Relaxed structures from a DFT study of CHC(C)O adsorbed on Rh(211)

They can include metastable forms and reference structures, such as a clean host or a free molecule. Learned potentials proposed many of the starting structures, and made any amorphous part.

A slab (C3HORh72), relaxed in rev-vdW-DF2 with the first 36 atoms held:
77
Lattice="10.4379 0 0 -2.0876 10.227 0 0 0 25" pbc="T T F"
Rh 9.394 0.852 6
Rh 7.307 2.557 6
Rh 5.219 4.261 6
Rh 3.131 5.966 6
Rh 1.044 7.67 6
Rh -1.044 9.375 6
Rh 3.479 0 6.778
Rh 1.392 1.704 6.778
Rh -0.696 3.409 6.778
Rh 7.654 5.114 6.778
Rh 5.567 6.818 6.778
Rh 3.479 8.523 6.778
Rh 5.915 0.852 7.556
Rh 3.827 2.557 7.556
Rh 1.74 4.261 7.556
Rh -0.348 5.966 7.556
Rh 8.002 7.67 7.556
Rh 5.915 9.375 7.556
Rh 0 0 8.334
Rh 8.35 1.704 8.334
Rh 6.263 3.409 8.334
Rh 4.175 5.114 8.334
Rh 2.088 6.818 8.334
Rh 0 8.523 8.334
Rh 2.436 0.852 9.112
Rh 0.348 2.557 9.112
Rh 8.698 4.261 9.112
Rh 6.611 5.966 9.112
Rh 4.523 7.67 9.112
Rh 2.436 9.375 9.112
Rh 6.959 0 9.89
Rh 4.871 1.704 9.89
Rh 2.783 3.409 9.89
Rh 0.696 5.114 9.89
Rh -1.392 6.818 9.89
Rh 6.959 8.523 9.89
Rh 9.387 0.835 10.646
Rh 5.204 4.251 10.646
Rh 1.046 7.673 10.634
Rh 7.297 2.545 10.665
Rh 3.118 5.951 10.653
Rh -1.055 9.359 10.653
Rh 1.371 1.678 11.395
Rh 9.723 3.389 11.403
Rh 7.639 5.091 11.403
Rh 5.545 6.792 11.395
Rh 3.465 8.499 11.397
Rh 1.372 10.208 11.397
Rh 5.901 0.835 12.18
Rh 3.844 2.558 12.181
Rh 1.739 4.255 12.179
Rh -0.333 5.983 12.153
Rh 7.996 7.668 12.179
Rh 5.913 9.391 12.181
Rh 10.426 0.003 13.025
Rh 4.18 5.102 13.025
Rh 2.082 6.808 13.034
Rh -0.009 8.515 13.034
Rh 8.344 1.673 13.135
Rh 6.233 3.397 13.135
Rh 2.41 0.828 13.698
Rh 0.389 2.537 13.707
Rh 6.584 6.002 13.707
Rh 4.504 7.639 13.698
Rh 2.387 9.315 13.68
Rh 8.717 4.283 13.779
Rh 2.768 3.355 14.414
Rh 0.671 5.072 14.407
Rh 9.011 6.785 14.407
Rh 6.909 8.496 14.414
Rh 4.795 1.592 14.494
C 7.584 2.897 14.525
Rh 4.776 10.129 14.493
C 6.276 1.292 15.854
C 7.213 2.44 15.896
H 5.963 0.911 16.843
O 7.639 2.958 16.92

A slab (C3HORh72), relaxed in rev-vdW-DF2 with the first 36 atoms held:
77
Lattice="10.4379 0 0 -2.0876 10.227 0 0 0 25" pbc="T T F"
Rh 9.394 0.852 6
Rh 7.307 2.557 6
Rh 5.219 4.261 6
Rh 3.131 5.966 6
Rh 1.044 7.67 6
Rh -1.044 9.375 6
Rh 3.479 0 6.778
Rh 1.392 1.704 6.778
Rh -0.696 3.409 6.778
Rh 7.654 5.114 6.778
Rh 5.567 6.818 6.778
Rh 3.479 8.523 6.778
Rh 5.915 0.852 7.556
Rh 3.827 2.557 7.556
Rh 1.74 4.261 7.556
Rh -0.348 5.966 7.556
Rh 8.002 7.67 7.556
Rh 5.915 9.375 7.556
Rh 0 0 8.334
Rh 8.35 1.704 8.334
Rh 6.263 3.409 8.334
Rh 4.175 5.114 8.334
Rh 2.088 6.818 8.334
Rh 0 8.523 8.334
Rh 2.436 0.852 9.112
Rh 0.348 2.557 9.112
Rh 8.698 4.261 9.112
Rh 6.611 5.966 9.112
Rh 4.523 7.67 9.112
Rh 2.436 9.375 9.112
Rh 6.959 0 9.89
Rh 4.871 1.704 9.89
Rh 2.783 3.409 9.89
Rh 0.696 5.114 9.89
Rh -1.392 6.818 9.89
Rh 6.959 8.523 9.89
Rh 9.389 0.851 10.645
Rh 7.299 2.543 10.648
Rh 5.212 4.248 10.648
Rh 3.109 5.958 10.646
Rh -1.049 9.371 10.648
Rh 1.026 7.655 10.653
Rh 1.375 1.685 11.392
Rh 9.719 3.391 11.414
Rh 7.627 5.102 11.427
Rh 5.561 6.806 11.387
Rh 3.454 8.481 11.417
Rh 1.374 10.2 11.4
Rh 5.917 0.843 12.172
Rh 3.825 2.552 12.187
Rh 1.734 4.247 12.173
Rh -0.346 5.959 12.187
Rh 7.997 7.671 12.182
Rh 5.94 9.379 12.163
Rh 0.007 0 13.038
Rh 8.362 1.709 13.032
Rh 6.266 3.377 13.005
Rh 4.15 5.091 12.977
Rh -0.003 8.521 13.036
Rh 2.085 6.856 13.163
Rh 2.417 0.844 13.694
Rh 0.344 2.543 13.709
Rh 8.66 4.247 13.715
Rh 2.424 9.402 13.712
Rh 4.53 7.77 13.763
Rh 6.602 5.933 13.855
Rh 6.95 0.009 14.42
Rh 4.856 1.655 14.416
Rh 0.702 5.082 14.444
Rh 9.007 6.771 14.421
Rh 6.992 8.55 14.433
Rh 2.747 3.284 14.49
C 4.78 6.045 14.658
C 2.309 6.197 15.084
C 3.601 5.45 15.295
H 2.038 6.887 15.903
O 3.62 4.37 16.017

A slab (C3HORh72), relaxed in rev-vdW-DF2 with the first 36 atoms held:
77
Lattice="10.4379 0 0 -2.0876 10.227 0 0 0 25" pbc="T T F"
Rh 9.394 0.852 6
Rh 7.307 2.557 6
Rh 5.219 4.261 6
Rh 3.131 5.966 6
Rh 1.044 7.67 6
Rh -1.044 9.375 6
Rh 3.479 0 6.778
Rh 1.392 1.704 6.778
Rh -0.696 3.409 6.778
Rh 7.654 5.114 6.778
Rh 5.567 6.818 6.778
Rh 3.479 8.523 6.778
Rh 5.915 0.852 7.556
Rh 3.827 2.557 7.556
Rh 1.74 4.261 7.556
Rh -0.348 5.966 7.556
Rh 8.002 7.67 7.556
Rh 5.915 9.375 7.556
Rh 0 0 8.334
Rh 8.35 1.704 8.334
Rh 6.263 3.409 8.334
Rh 4.175 5.114 8.334
Rh 2.088 6.818 8.334
Rh 0 8.523 8.334
Rh 2.436 0.852 9.112
Rh 0.348 2.557 9.112
Rh 8.698 4.261 9.112
Rh 6.611 5.966 9.112
Rh 4.523 7.67 9.112
Rh 2.436 9.375 9.112
Rh 6.959 0 9.89
Rh 4.871 1.704 9.89
Rh 2.783 3.409 9.89
Rh 0.696 5.114 9.89
Rh -1.392 6.818 9.89
Rh 6.959 8.523 9.89
Rh 9.378 0.844 10.64
Rh 7.29 2.542 10.647
Rh 3.125 5.961 10.649
Rh 1.035 7.656 10.649
Rh -1.049 9.362 10.646
Rh 5.211 4.251 10.653
Rh 1.378 1.685 11.41
Rh 9.726 3.375 11.415
Rh 7.64 5.083 11.4
Rh 5.549 6.791 11.398
Rh 3.457 8.5 11.409
Rh 1.369 10.208 11.413
Rh 5.91 0.844 12.176
Rh 3.818 2.544 12.185
Rh 1.752 4.264 12.168
Rh -0.347 5.965 12.172
Rh 8.003 7.655 12.176
Rh 5.902 9.346 12.161
Rh 6.265 3.403 13.038
Rh 4.18 5.118 13.04
Rh 2.09 6.829 13.038
Rh -0.015 8.515 13.01
Rh 8.328 10.209 13.005
Rh 8.371 1.759 13.091
Rh 8.707 4.274 13.706
Rh 6.594 5.947 13.69
Rh 4.513 7.658 13.706
Rh 2.394 9.37 13.695
Rh 0.401 2.617 13.81
Rh 2.387 0.84 13.85
Rh 4.857 1.649 14.414
Rh 2.828 3.438 14.422
Rh 0.682 5.129 14.417
Rh 9.02 6.766 14.415
C 8.927 0.472 14.511
Rh 6.937 8.413 14.511
Rh 4.876 10.217 14.45
C 0.819 1.235 15.235
C 10.136 0.284 15.321
O 8.064 9.416 16.029
H 1.329 1.454 16.188
